Relaxed structures from a DFT study of these cases:
- (cyclopentadienyl)tris(dimethylamido)hafnium adsorbed on a full inhibitor layer of butylphosphonic acid (bound by BuPO3H2 → PC4H10O3* + ½ H2; 5.4 per nm²) on bare W(110)
- the reaction [C4H10O3P]H* + HfCp(NMe2)3 → [C4H10O3P]Hf(C5H5)(NMe2)2* + HNMe2 (HfCp(NMe2)3 = (cyclopentadienyl)tris(dimethylamido)hafnium) at a full inhibitor layer of butylphosphonic acid (bound by BuPO3H2 → PC4H10O3* + ½ H2; 5.4 per nm²) on bare W(110)
- the reaction HfCp(NMe2)3 → C11H22HfN3* + H* (by C-H scission; HfCp(NMe2)3 = (cyclopentadienyl)tris(dimethylamido)hafnium) at a full inhibitor layer of butylphosphonic acid (bound by BuPO3H2 → PC4H10O3* + ½ H2; 5.4 per nm²) on bare W(110)
- the reaction HfCp(NMe2)3 → Hf(C5H5)(NMe2)2* + NMe2* (HfCp(NMe2)3 = (cyclopentadienyl)tris(dimethylamido)hafnium) at a full inhibitor layer of butylphosphonic acid (bound by BuPO3H2 → PC4H10O3* + ½ H2; 5.4 per nm²) on bare W(110)
- (cyclopentadienyl)tris(dimethylamido)hafnium adsorbed on a full inhibitor layer of butylphosphonic acid (bound by BuPO3H2 → PC4H10O3* + ½ H2; 5.4 per nm²), less one molecule per cell, on bare W(110)
- the reaction [C4H10O3P]H* + HfCp(NMe2)3 → [C4H10O3P]Hf(C5H5)(NMe2)2* + HNMe2 (HfCp(NMe2)3 = (cyclopentadienyl)tris(dimethylamido)hafnium) at a full inhibitor layer of butylphosphonic acid (bound by BuPO3H2 → PC4H10O3* + ½ H2; 5.4 per nm²), less one molecule per cell, on bare W(110)
- the reaction HfCp(NMe2)3 → C11H22HfN3* + H* (by C-H scission; HfCp(NMe2)3 = (cyclopentadienyl)tris(dimethylamido)hafnium) at a full inhibitor layer of butylphosphonic acid (bound by BuPO3H2 → PC4H10O3* + ½ H2; 5.4 per nm²), less one molecule per cell, on bare W(110)
- the reaction HfCp(NMe2)3 → Hf(C5H5)(NMe2)2* + NMe2* (HfCp(NMe2)3 = (cyclopentadienyl)tris(dimethylamido)hafnium) at a full inhibitor layer of butylphosphonic acid (bound by BuPO3H2 → PC4H10O3* + ½ H2; 5.4 per nm²), less one molecule per cell, on bare W(110)

They can include metastable forms and reference structures, such as a clean host or a free molecule. Learned potentials proposed many of the starting structures, and made any amorphous part.

A slab (C39H93HfN3O21P7W84), relaxed in r2SCAN+rVV10 with the first 42 atoms held:
248
Lattice="12.9382 0 0 -5.9863 11.47 0 0 0 35" pbc="T T F"
W 3.862 0.273 6
W 11.586 0.819 6
W 6.373 1.365 6
W 1.159 1.912 6
W 8.883 2.458 6
W 3.669 3.004 6
W -1.545 3.55 6
W 6.179 4.096 6
W 0.965 4.643 6
W 8.69 5.189 6
W 3.476 5.735 6
W -1.738 6.281 6
W 5.986 6.827 6
W 0.772 7.374 6
W 8.497 7.92 6
W 3.283 8.466 6
W -1.931 9.012 6
W 5.793 9.558 6
W 0.579 10.104 6
W -4.635 10.651 6
W 3.09 11.197 6
W 0 0 8.235
W 7.724 0.546 8.235
W 2.51 1.092 8.235
W 10.235 1.639 8.235
W 5.021 2.185 8.235
W -0.193 2.731 8.235
W 7.531 3.277 8.235
W 2.317 3.823 8.235
W 10.042 4.37 8.235
W 4.828 4.916 8.235
W -0.386 5.462 8.235
W 7.338 6.008 8.235
W 2.124 6.554 8.235
W -3.09 7.101 8.235
W 4.635 7.647 8.235
W -0.579 8.193 8.235
W 7.145 8.739 8.235
W 1.931 9.285 8.235
W -3.283 9.832 8.235
W 4.441 10.378 8.235
W -0.772 10.924 8.235
W -1.539 3.547 10.435
W 3.861 0.282 10.469
W 11.587 0.825 10.472
W 6.373 1.366 10.477
W 1.154 1.909 10.475
W 8.895 2.461 10.458
W 3.665 3.013 10.482
W 6.183 4.1 10.476
W 0.971 4.64 10.478
W 8.692 5.19 10.473
W 3.481 5.738 10.481
W -1.728 6.284 10.455
W 5.981 6.821 10.484
W 0.786 7.393 10.465
W 8.488 7.908 10.46
W 3.286 8.46 10.478
W -1.936 9.016 10.454
W 5.787 9.553 10.49
W 0.571 10.102 10.462
W -4.648 10.652 10.466
W 3.078 11.184 10.458
W 7.728 0.551 12.631
W 10.239 1.636 12.569
W 7.568 3.269 12.645
W 10.065 4.369 12.638
W -0.397 5.453 12.554
W -3.051 7.115 12.645
W -3.313 9.81 12.594
W -0.789 10.926 12.644
W 0.002 0.029 12.686
W 2.537 1.062 12.662
W 5.043 2.196 12.68
W -0.214 2.731 12.703
W 2.331 3.83 12.653
W 4.846 4.913 12.727
W 7.38 6.001 12.688
W 2.065 6.566 12.677
W 4.607 7.618 12.691
W -0.586 8.187 12.675
W 7.121 8.727 12.688
W 1.934 9.327 12.681
W 4.439 10.378 12.658
O 5.192 2.235 14.827
O 7.604 3.177 14.849
O 5.008 5.032 14.823
O 7.633 5.987 14.831
O -2.997 7.097 14.84
O -0.474 8.164 14.804
O 7.008 8.853 14.847
O 1.844 9.289 14.791
O 6.874 11.421 14.816
O 2.761 0.846 14.886
O -0.176 2.7 14.857
O 9.768 4.556 14.939
O 1.642 6.766 14.931
O 4.518 7.514 14.888
O -3.254 9.826 14.906
O -0.972 10.936 14.856
O 2.29 3.481 15.038
H 9.067 3.845 15.039
O 4.733 10.106 14.995
H 2.744 2.595 15.053
H -2.901 8.921 15.098
H 4.382 9.178 15.111
H 6.556 0.056 15.203
O 7.265 0.751 15.234
P 9.058 5.971 15.334
P 0.97 8.147 15.294
P 6.326 10.116 15.335
P -2.4 11.124 15.342
P 6.586 2.199 15.41
H 0.881 5.635 15.466
P 0.828 3.411 15.699
P 4.705 6.227 15.704
O 0.465 4.877 16.032
H 2.632 6.219 15.975
O 3.407 5.961 16.559
H 6.593 7.236 16.655
H -1.787 5.09 17.001
H 6.534 5.538 17.012
C 5.931 6.443 17.009
H 1.18 1.536 17.06
C 9.137 5.879 17.126
C 0.979 8.277 17.095
C 6.375 10.165 17.13
C -2.397 11.107 17.148
H 11.768 0.771 17.174
C 6.428 2.526 17.17
H 6.204 3.595 17.221
H 3.119 8.209 17.246
H 2.459 9.825 17.191
C 1.039 2.599 17.277
H 8.544 2.083 17.388
H 8.538 5.005 17.408
H 0.156 8.946 17.371
H -3.572 9.314 17.434
H 7.438 10.23 17.395
H 4.555 0.04 17.471
H 2.825 0.346 17.477
H 5.523 2.023 17.521
H 0.75 7.291 17.514
H -1.849 9.045 17.517
H 6.012 9.209 17.517
H 3.128 3.061 17.571
H 8.642 6.752 17.557
C 2.304 8.831 17.621
C -2.379 5.721 17.667
H -1.88 6.696 17.674
H 4.528 11.132 17.686
H 0.082 2.69 17.801
C -2.637 9.748 17.806
C 5.604 11.329 17.754
H 7.064 0.06 17.965
C 7.646 2.127 18.015
C 2.177 3.203 18.1
H 2.043 4.288 18.157
C 5.392 6.73 18.406
H 4.712 7.587 18.385
C 7.427 0.783 18.706
H 7.837 2.891 18.777
H 4.789 5.884 18.75
H 10.14 4.1 19.003
H -0.28 4.562 19.011
H 8.382 0.387 19.062
C -2.379 5.112 19.066
H 7.088 7.871 19.061
C 2.385 8.901 19.141
C 11.999 0.075 19.208
H 0.141 0.265 19.245
H 11.408 2.157 19.336
C -2.703 9.875 19.324
H 7.193 6.165 19.447
H 2.773 6.779 19.384
C 6.5 7.014 19.412
H 3.366 9.31 19.413
H 2.512 1.564 19.467
C 2.282 2.636 19.509
H 1.652 9.629 19.507
H 5.476 1.259 19.561
H -3.544 10.53 19.585
C -0.988 5.059 19.679
H 9.887 5.677 19.722
H -3.741 8.005 19.662
H -1.801 10.38 19.688
H 4.319 3.316 19.823
H -0.603 6.068 19.848
H 1.129 7.251 19.796
C 2.174 7.566 19.848
H -1.99 7.899 19.832
H 5.853 10.616 19.771
C 6.454 0.883 19.873
H 10.187 1.034 19.925
C 11.262 1.222 19.883
H 1.31 2.721 20.01
C -2.857 8.535 20.023
C 3.345 3.366 20.319
H 0.298 11.383 20.345
H 3.088 4.424 20.42
H 6.836 1.564 20.639
H -0.98 4.533 20.637
C 5.964 7.298 20.807
H 5.258 8.135 20.797
H 11.61 1.377 20.907
H 2.443 7.624 20.906
H -2.947 8.652 21.104
H 5.431 6.43 21.201
H 0.314 9.288 21.162
H 3.457 2.949 21.322
H 6.768 7.544 21.505
H 3.918 10.31 21.525
H 2.174 10.564 21.647
H -0.64 6.983 22.086
C -0.074 9.128 22.156
C 3.098 10.546 22.223
H 1.274 4.889 22.337
H 3.623 5.675 22.408
H 9.276 0.096 22.596
C -0.578 7.905 22.645
H 0.172 11.114 23.14
C -0.151 10.085 23.198
N 3.037 9.588 23.305
C 1.217 5.246 23.379
C 3.435 6.085 23.412
H 5.132 9.263 23.359
H 4.076 6.961 23.532
H 0.171 5.439 23.615
N 2.033 6.421 23.59
H 1.551 4.416 24.019
C -0.964 8.096 23.991
Hf 1.535 8.36 23.99
C 4.309 9.59 24.013
H 3.76 5.326 24.139
C -0.701 9.447 24.334
H 4.564 10.601 24.37
H -1.375 7.347 24.652
H 4.278 8.928 24.88
H -0.88 9.902 25.296
N 1.919 8.402 25.993
H 1.861 10.504 25.953
H 2.047 6.355 26.394
C 1.934 9.681 26.671
C 2.041 7.307 26.927
H 2.867 9.826 27.237
H 1.102 9.784 27.386
H 2.972 7.38 27.511
H 1.212 7.29 27.653

A slab (C39H93HfN3O21P7W84), relaxed in r2SCAN+rVV10 with the first 42 atoms held:
248
Lattice="12.9382 0 0 -5.9863 11.47 0 0 0 35" pbc="T T F"
W 3.862 0.273 6
W 11.586 0.819 6
W 6.373 1.365 6
W 1.159 1.912 6
W 8.883 2.458 6
W 3.669 3.004 6
W -1.545 3.55 6
W 6.179 4.096 6
W 0.965 4.643 6
W 8.69 5.189 6
W 3.476 5.735 6
W -1.738 6.281 6
W 5.986 6.827 6
W 0.772 7.374 6
W 8.497 7.92 6
W 3.283 8.466 6
W -1.931 9.012 6
W 5.793 9.558 6
W 0.579 10.104 6
W -4.635 10.651 6
W 3.09 11.197 6
W 0 0 8.235
W 7.724 0.546 8.235
W 2.51 1.092 8.235
W 10.235 1.639 8.235
W 5.021 2.185 8.235
W -0.193 2.731 8.235
W 7.531 3.277 8.235
W 2.317 3.823 8.235
W 10.042 4.37 8.235
W 4.828 4.916 8.235
W -0.386 5.462 8.235
W 7.338 6.008 8.235
W 2.124 6.554 8.235
W -3.09 7.101 8.235
W 4.635 7.647 8.235
W -0.579 8.193 8.235
W 7.145 8.739 8.235
W 1.931 9.285 8.235
W -3.283 9.832 8.235
W 4.441 10.378 8.235
W -0.772 10.924 8.235
W -1.54 3.549 10.436
W 3.863 0.282 10.47
W 11.586 0.826 10.47
W 6.372 1.366 10.479
W 1.154 1.91 10.473
W 8.893 2.459 10.461
W 3.666 3.013 10.482
W 6.183 4.1 10.478
W 0.971 4.64 10.478
W 8.693 5.19 10.474
W 3.482 5.736 10.48
W -1.728 6.285 10.455
W 5.981 6.82 10.484
W 0.786 7.394 10.465
W 8.489 7.908 10.459
W 3.285 8.459 10.477
W -1.934 9.016 10.453
W 5.787 9.552 10.487
W 0.573 10.104 10.467
W -4.647 10.652 10.462
W 3.08 11.182 10.457
W 7.727 0.549 12.642
W 10.239 1.638 12.57
W 7.572 3.275 12.647
W 10.064 4.373 12.643
W -0.399 5.454 12.553
W -3.054 7.118 12.644
W -3.312 9.812 12.59
W -0.793 10.923 12.649
W 0.003 0.03 12.677
W 2.538 1.064 12.66
W 5.048 2.195 12.681
W -0.216 2.733 12.702
W 2.332 3.827 12.653
W 4.846 4.911 12.733
W 7.377 6 12.691
W 2.066 6.561 12.673
W 4.606 7.616 12.69
W -0.584 8.19 12.679
W 7.122 8.725 12.68
W 1.94 9.321 12.683
W 4.442 10.377 12.655
O 5.227 2.207 14.83
O 5.008 5.036 14.831
O 7.614 5.995 14.842
O -3.018 7.119 14.836
O -0.458 8.172 14.813
O 7.021 8.848 14.831
O 1.875 9.258 14.801
O 6.887 11.42 14.803
O 2.753 0.85 14.871
O -0.184 2.7 14.853
O 7.624 3.166 14.87
O 1.628 6.732 14.904
O 4.522 7.518 14.888
O -3.276 9.825 14.887
O -0.99 10.937 14.887
O 9.762 4.583 14.961
O 4.747 10.1 14.994
O 7.337 0.712 15.093
H 2.732 2.575 15.052
O 2.285 3.466 15.051
H 9.068 3.865 15.059
H -2.938 8.914 15.087
H 4.401 9.168 15.106
H 0.681 11.458 15.15
P 9.039 5.995 15.342
P 0.989 8.12 15.294
P 6.343 10.113 15.319
P -2.426 11.119 15.341
P 6.632 2.142 15.381
H 0.869 5.607 15.474
P 0.823 3.393 15.708
P 4.694 6.231 15.709
H 2.617 6.195 15.935
O 0.47 4.859 16.057
O 3.382 5.968 16.543
H 6.602 7.185 16.675
H -1.719 5.363 16.887
C 5.878 6.459 17.048
H 1.036 1.489 17.05
C 9.144 5.943 17.136
C 1.027 8.208 17.096
C 6.413 10.166 17.109
C -2.537 11.105 17.142
H 11.733 0.752 17.154
C 6.477 2.284 17.163
H 6.421 5.518 17.162
H 0.155 10.178 17.186
H 1.901 10.167 17.188
C 1.005 2.559 17.276
H 6.044 3.278 17.321
H 2.548 0.205 17.383
H 1.929 7.689 17.432
H -3.43 9.154 17.402
H 7.475 10.267 17.364
H 4.29 0.21 17.54
H 5.704 1.569 17.463
H 3.136 2.743 17.55
H 8.61 5.039 17.452
H 0.171 7.647 17.485
H 6.086 9.201 17.498
C -2.337 5.903 17.609
H 8.605 6.79 17.564
H -1.945 6.924 17.627
H -1.694 9.172 17.64
C 1.024 9.654 17.597
H 4.532 11.066 17.645
H 8.523 2.756 17.704
C 5.599 11.301 17.728
H 8.116 1.057 17.813
H 0.075 2.738 17.827
C -2.609 9.742 17.828
C 7.729 2.063 18.007
C 2.219 3.028 18.08
H 2.235 4.122 18.121
H 4.617 7.765 18.234
C 5.269 6.895 18.381
H -0.054 4.855 18.711
H 4.613 6.105 18.761
H 10.433 4.211 18.913
C -2.168 5.253 18.977
H 6.931 8.076 19.084
C 1.029 9.76 19.12
C 11.962 0.056 19.187
H 0.09 0.308 19.244
H 11.238 2.095 19.299
C -2.83 9.91 19.328
H 6.313 4.097 19.359
C 6.327 7.227 19.428
H 3.173 9.95 19.368
H 0.813 10.797 19.401
H 2.216 1.366 19.451
C 7.429 2.228 19.498
C 2.243 2.461 19.494
C -0.722 5.298 19.453
H 7.021 6.386 19.525
H 2.587 8.292 19.503
H 0.212 9.155 19.535
H -3.77 10.452 19.487
H -0.389 6.331 19.595
H 8.025 4.293 19.745
H -2.82 5.737 19.713
H -3.673 7.95 19.694
C 2.351 9.331 19.743
H -2.039 10.551 19.736
H 5.857 10.586 19.742
H 10.08 0.882 19.841
C 11.139 1.151 19.843
H 6.569 1.599 19.754
H 4.387 2.586 19.758
C 7.147 3.665 19.916
H 1.332 2.768 20.021
H -1.935 8.04 19.965
H 8.271 1.849 20.084
C -2.874 8.589 20.077
C 3.475 2.908 20.268
H 3.512 3.998 20.348
H -0.586 4.775 20.402
H 5.004 8.374 20.711
C 5.718 7.549 20.785
H 2.335 9.413 20.833
H 11.438 1.326 20.878
H 6.893 3.726 20.976
H -3.05 8.735 21.145
H 5.178 6.685 21.183
H 3.496 2.493 21.277
H 1.64 6.723 21.279
H 7.127 0.109 21.487
H 6.482 7.831 21.514
H -0.945 9.92 21.728
H -0.733 7.032 21.889
H 4.568 10.469 21.949
H 9.227 0.123 22.248
C 1.9 6.875 22.339
H 2.894 7.322 22.375
C 0.576 11.405 22.388
C -0.531 10.536 22.512
C 3.946 10.922 22.736
H 1.954 5.878 22.803
C -0.394 7.138 22.93
N 0.931 7.717 23.011
H 10.605 0.061 23.361
H -0.419 6.133 23.38
H 4.871 8.532 23.408
H -1.128 7.749 23.461
N 3.267 9.914 23.517
C 6.805 0.524 23.654
H 7.595 1.223 23.887
Hf 1.307 9.499 23.927
C -0.965 10.576 23.858
C 4.249 9.046 24.155
H -1.786 10.016 24.282
C 5.854 0.012 24.562
H 3.761 8.286 24.77
H 4.927 9.62 24.805
H 5.778 0.252 25.612
H 0.69 6.944 25.681
N 1.39 8.906 25.881
C 0.998 7.642 26.461
H 2.163 10.778 26.452
C 1.828 9.837 26.899
H 1.829 7.182 27.018
H 0.163 7.754 27.171
H 2.675 9.433 27.473
H 1.031 10.074 27.621

A slab (C28H70O21P7W84), relaxed in r2SCAN+rVV10 with the first 42 atoms held:
210
Lattice="12.9382 0 0 -5.9863 11.47 0 0 0 30" pbc="T T F"
W 3.862 0.273 6
W 11.586 0.819 6
W 6.373 1.365 6
W 1.159 1.912 6
W 8.883 2.458 6
W 3.669 3.004 6
W -1.545 3.55 6
W 6.179 4.096 6
W 0.965 4.643 6
W 8.69 5.189 6
W 3.476 5.735 6
W -1.738 6.281 6
W 5.986 6.827 6
W 0.772 7.374 6
W 8.497 7.92 6
W 3.283 8.466 6
W -1.931 9.012 6
W 5.793 9.558 6
W 0.579 10.104 6
W -4.635 10.651 6
W 3.09 11.197 6
W 0 0 8.235
W 7.724 0.546 8.235
W 2.51 1.092 8.235
W 10.235 1.639 8.235
W 5.021 2.185 8.235
W -0.193 2.731 8.235
W 7.531 3.277 8.235
W 2.317 3.823 8.235
W 10.042 4.37 8.235
W 4.828 4.916 8.235
W -0.386 5.462 8.235
W 7.338 6.008 8.235
W 2.124 6.554 8.235
W -3.09 7.101 8.235
W 4.635 7.647 8.235
W -0.579 8.193 8.235
W 7.145 8.739 8.235
W 1.931 9.285 8.235
W -3.283 9.832 8.235
W 4.441 10.378 8.235
W -0.772 10.924 8.235
W -1.541 3.549 10.436
W 3.863 0.283 10.47
W 11.586 0.826 10.469
W 6.372 1.366 10.479
W 1.154 1.91 10.473
W 8.893 2.459 10.462
W 3.665 3.013 10.483
W 6.183 4.099 10.479
W 0.971 4.64 10.478
W 8.692 5.19 10.473
W 3.482 5.736 10.481
W -1.727 6.285 10.455
W 5.981 6.82 10.485
W 0.786 7.394 10.465
W 8.489 7.908 10.459
W 3.285 8.459 10.478
W -1.934 9.017 10.453
W 5.787 9.552 10.486
W 0.573 10.104 10.467
W -4.647 10.653 10.462
W 3.079 11.181 10.457
W 7.727 0.549 12.642
W 10.238 1.638 12.569
W 7.571 3.275 12.648
W 10.063 4.374 12.641
W -0.4 5.455 12.552
W -3.055 7.118 12.643
W -3.312 9.814 12.589
W -0.793 10.924 12.649
W 0.003 0.03 12.676
W 2.539 1.064 12.659
W 5.049 2.195 12.684
W -0.217 2.734 12.698
W 2.33 3.826 12.653
W 4.846 4.91 12.735
W 7.376 6 12.691
W 2.065 6.561 12.673
W 4.607 7.616 12.691
W -0.584 8.191 12.679
W 7.122 8.725 12.679
W 1.94 9.321 12.685
W 4.442 10.377 12.655
O 5.23 2.203 14.832
O -0.201 2.704 14.847
O 5.008 5.034 14.834
O 7.614 5.997 14.843
O -3.018 7.122 14.833
O -0.463 8.174 14.812
O 7.028 8.85 14.829
O 1.871 9.257 14.803
O 6.888 11.424 14.801
O 2.752 0.85 14.873
O 7.626 3.166 14.873
O 1.619 6.73 14.909
O 4.522 7.517 14.89
O -3.276 9.825 14.885
O -0.989 10.937 14.889
O 9.763 4.586 14.962
O 4.753 10.097 14.999
O 7.345 0.71 15.086
H 2.713 2.559 15.056
O 2.272 3.454 15.057
H 9.069 3.868 15.061
H -2.939 8.913 15.084
H 4.41 9.163 15.109
H 0.694 11.452 15.147
P 9.039 5.998 15.341
P 0.983 8.12 15.296
P 6.349 10.114 15.317
P -2.425 11.118 15.341
P 6.636 2.137 15.38
H 0.863 5.603 15.48
P 0.808 3.388 15.707
P 4.691 6.229 15.711
H 2.612 6.196 15.932
O 0.464 4.854 16.063
O 3.377 5.965 16.541
H 6.606 7.17 16.676
H -1.707 5.403 16.879
H 0.989 1.474 17.037
C 9.146 5.95 17.134
C 5.871 6.458 17.054
C 1.017 8.213 17.099
C 6.433 10.167 17.106
C -2.541 11.101 17.142
H 11.643 0.714 17.194
C 6.483 2.267 17.163
H 6.399 5.511 17.186
H 1.949 10.143 17.203
H 0.205 10.211 17.175
C 0.977 2.543 17.271
H 6.018 3.246 17.324
H 2.537 0.192 17.379
H 8.615 5.044 17.448
H 1.906 7.673 17.438
H -3.408 9.138 17.389
H 7.49 10.333 17.351
H 4.278 0.216 17.543
H 5.735 1.526 17.465
H 3.111 2.685 17.529
H 0.147 7.672 17.486
H 6.171 9.182 17.494
C -2.335 5.916 17.611
H 8.601 6.794 17.561
H -1.675 9.182 17.646
C 1.05 9.659 17.6
H 4.503 10.95 17.642
H 8.521 2.791 17.674
H -1.958 6.942 17.657
C 5.555 11.241 17.743
H 8.153 1.087 17.82
H 0.052 2.734 17.828
C -2.6 9.737 17.826
C 7.746 2.087 18
C 2.204 2.984 18.068
H 2.243 4.077 18.117
H 4.621 7.801 18.211
C 5.256 6.921 18.376
H -0.039 4.904 18.718
H 4.582 6.148 18.758
H 10.455 4.189 18.869
C -2.167 5.235 18.964
H 6.936 8.075 19.085
C 1.031 9.773 19.122
C 5.903 11.447 19.211
H -0.021 0.35 19.285
H 6.253 4.088 19.332
C -2.842 9.893 19.325
H 2.149 1.312 19.424
H 10.917 1.905 19.407
C 6.308 7.246 19.433
H 3.179 9.622 19.363
H 0.947 10.83 19.394
C 7.465 2.278 19.492
C 2.227 2.404 19.476
C -0.73 5.297 19.467
H 0.134 9.281 19.517
H -3.791 10.422 19.474
H 6.98 6.391 19.55
H 2.33 8.1 19.634
H 4.378 2.427 19.707
H 7.965 4.373 19.657
H -2.839 5.687 19.703
H -0.426 6.329 19.666
H -3.672 7.924 19.674
H -2.064 10.538 19.749
H 5.894 10.478 19.724
H 6.643 1.612 19.784
C 2.27 9.18 19.784
H 9.921 0.534 19.891
C 10.937 0.933 19.91
C 7.123 3.711 19.874
H 1.34 2.747 20.021
H -1.937 8.028 19.959
H 8.336 1.958 20.068
C -2.881 8.567 20.066
C 3.49 2.787 20.233
H 3.581 3.873 20.32
H -0.6 4.73 20.391
H 5.01 8.45 20.686
C 5.691 7.601 20.779
H 6.9 3.797 20.94
H 2.277 9.364 20.86
H 11.213 1.098 20.953
H -3.065 8.708 21.133
H 3.504 2.365 21.24
H 5.113 6.762 21.174
H 6.454 7.861 21.515

A slab (C28H70O21P7W84), relaxed in r2SCAN+rVV10 with the first 42 atoms held:
210
Lattice="12.9382 0 0 -5.9863 11.47 0 0 0 30" pbc="T T F"
W 3.862 0.273 6
W 11.586 0.819 6
W 6.373 1.365 6
W 1.159 1.912 6
W 8.883 2.458 6
W 3.669 3.004 6
W -1.545 3.55 6
W 6.179 4.096 6
W 0.965 4.643 6
W 8.69 5.189 6
W 3.476 5.735 6
W -1.738 6.281 6
W 5.986 6.827 6
W 0.772 7.374 6
W 8.497 7.92 6
W 3.283 8.466 6
W -1.931 9.012 6
W 5.793 9.558 6
W 0.579 10.104 6
W -4.635 10.651 6
W 3.09 11.197 6
W 0 0 8.235
W 7.724 0.546 8.235
W 2.51 1.092 8.235
W 10.235 1.639 8.235
W 5.021 2.185 8.235
W -0.193 2.731 8.235
W 7.531 3.277 8.235
W 2.317 3.823 8.235
W 10.042 4.37 8.235
W 4.828 4.916 8.235
W -0.386 5.462 8.235
W 7.338 6.008 8.235
W 2.124 6.554 8.235
W -3.09 7.101 8.235
W 4.635 7.647 8.235
W -0.579 8.193 8.235
W 7.145 8.739 8.235
W 1.931 9.285 8.235
W -3.283 9.832 8.235
W 4.441 10.378 8.235
W -0.772 10.924 8.235
W 8.891 2.462 10.45
W -1.539 3.557 10.449
W 3.865 0.285 10.483
W 11.585 0.825 10.462
W 6.367 1.368 10.481
W 1.156 1.9 10.451
W 3.668 3.009 10.483
W 6.179 4.098 10.495
W 0.971 4.638 10.473
W 8.686 5.188 10.483
W 3.489 5.747 10.469
W -1.727 6.287 10.456
W 5.988 6.817 10.49
W 0.78 7.382 10.477
W 8.488 7.908 10.46
W 3.284 8.464 10.476
W -1.932 9.016 10.459
W 5.787 9.555 10.483
W 0.57 10.096 10.459
W -4.638 10.655 10.465
W 3.075 11.185 10.454
W 7.733 0.54 12.585
W 10.226 1.63 12.562
W 2.332 3.825 12.573
W 10.043 4.356 12.615
W -0.393 5.426 12.626
W -3.055 7.1 12.64
W -3.304 9.813 12.585
W 0.01 0.033 12.661
W 2.534 1.102 12.713
W 5.035 2.201 12.732
W -0.202 2.72 12.678
W 7.561 3.25 12.674
W 7.376 6 12.705
W 2.084 6.562 12.658
W 4.607 7.631 12.68
W -0.58 8.192 12.67
W 7.121 8.73 12.681
W 1.942 9.326 12.689
W 4.445 10.383 12.657
W -0.773 10.937 12.672
W 4.824 4.921 12.751
O 2.705 0.813 14.828
O -0.413 2.693 14.78
O -3.002 7.106 14.8
O -0.47 8.19 14.804
O 7.022 8.886 14.831
O 1.88 9.268 14.832
O 6.899 11.456 14.773
O 5.164 2.287 14.855
O 7.585 3.136 14.865
O 5.018 5.128 14.881
O 7.61 6.031 14.902
O 1.608 6.755 14.939
O 4.503 7.601 14.853
O -3.27 9.789 14.882
O -1.013 10.944 14.869
O -0.213 5.214 15.003
H 0.674 5.899 15.033
O 4.762 10.136 14.961
H 8.895 3.907 15.119
H -2.904 8.888 15.075
H 4.424 9.196 15.08
O 9.671 4.572 15.155
P 0.959 8.17 15.323
P 6.353 10.161 15.31
P -2.46 11.116 15.322
P 9.029 6.055 15.408
H 6.366 0.181 15.46
P 6.5 2.315 15.565
P -0.131 3.822 15.719
P 4.704 6.35 15.719
O 7.04 0.84 15.781
H 2.2 3.963 15.879
H 2.616 6.29 15.951
H 10.477 0.908 16.387
H -2.09 4.073 16.393
H 1.579 2.486 16.545
C 1.429 3.572 16.557
O 3.395 6.109 16.565
H 6.523 7.488 16.668
O -1.235 3.889 16.849
H 5.989 4.045 17.01
C 5.881 6.691 17.047
H 6.528 5.824 17.143
C 0.914 8.173 17.131
C 6.422 10.235 17.102
C -2.5 11.15 17.112
C 6.337 3.029 17.197
C 9.263 6.278 17.188
H -2.604 6.514 17.241
H -1.899 9.07 17.273
H 2.618 0.274 17.411
H 4.37 0.252 17.393
C 10.546 0.502 17.402
H -0.27 0.891 17.354
H -0.114 8.38 17.433
H 2.869 9.047 17.371
H 7.455 9.988 17.37
H 3.924 11.082 17.403
H 1.137 7.156 17.468
H 8.736 7.191 17.481
H 5.789 9.435 17.495
H 7.353 3.096 17.593
H 1.56 10.181 17.578
C 11.991 0.107 17.706
H 9.254 4.175 17.732
H 4.413 2.296 17.815
C 1.869 9.154 17.804
C -2.476 9.807 17.841
H -3.491 9.401 17.908
C 1.565 4.153 17.968
H 1.115 5.151 18.013
H 8.97 1.759 18.193
C 5.435 2.342 18.206
H 2.629 4.306 18.172
C 8.957 5.138 18.157
H 7.882 5.067 18.331
H 4.595 7.908 18.304
H 5.775 1.31 18.359
C 10.011 1.504 18.41
H 10.599 2.423 18.402
C 5.262 7.043 18.4
H 4.615 6.225 18.734
H 12.124 0.038 18.794
H -0.087 3.071 18.841
H 1.476 2.318 19.078
C 0.96 3.287 19.065
H 6.965 8.143 19.14
H -0.841 10.29 19.135
C -1.886 9.971 19.238
H -2.192 5.232 19.333
C 1.929 8.93 19.31
H 10.046 1.096 19.424
H 5.047 4.077 19.414
C 9.666 5.329 19.493
C 6.313 7.323 19.469
H 2.388 7.953 19.506
C 5.427 3.058 19.552
H 6.959 6.446 19.576
H -1.495 7.865 19.582
H 3.712 10.118 19.646
H 0.911 8.869 19.711
H -2.401 10.794 19.746
H 9.498 6.353 19.839
H 6.458 3.16 19.908
H 2.208 10.996 19.886
C 2.694 10.028 20.033
C -1.969 8.713 20.084
H 9.297 3.32 20.236
H 3.562 2.199 20.25
H -3.011 8.444 20.272
C 1.069 3.959 20.426
H 0.503 4.895 20.439
C 4.593 2.325 20.593
C 9.2 4.356 20.566
H 2.107 4.203 20.664
H 5 1.328 20.783
H 8.149 4.529 20.815
C 5.697 7.662 20.819
H 5.075 8.558 20.754
H -1.479 8.844 21.051
H 2.757 9.84 21.107
H 0.681 3.325 21.225
H 5.061 6.845 21.17
H 4.565 2.862 21.542
H 9.779 4.47 21.484
H 6.462 7.839 21.578
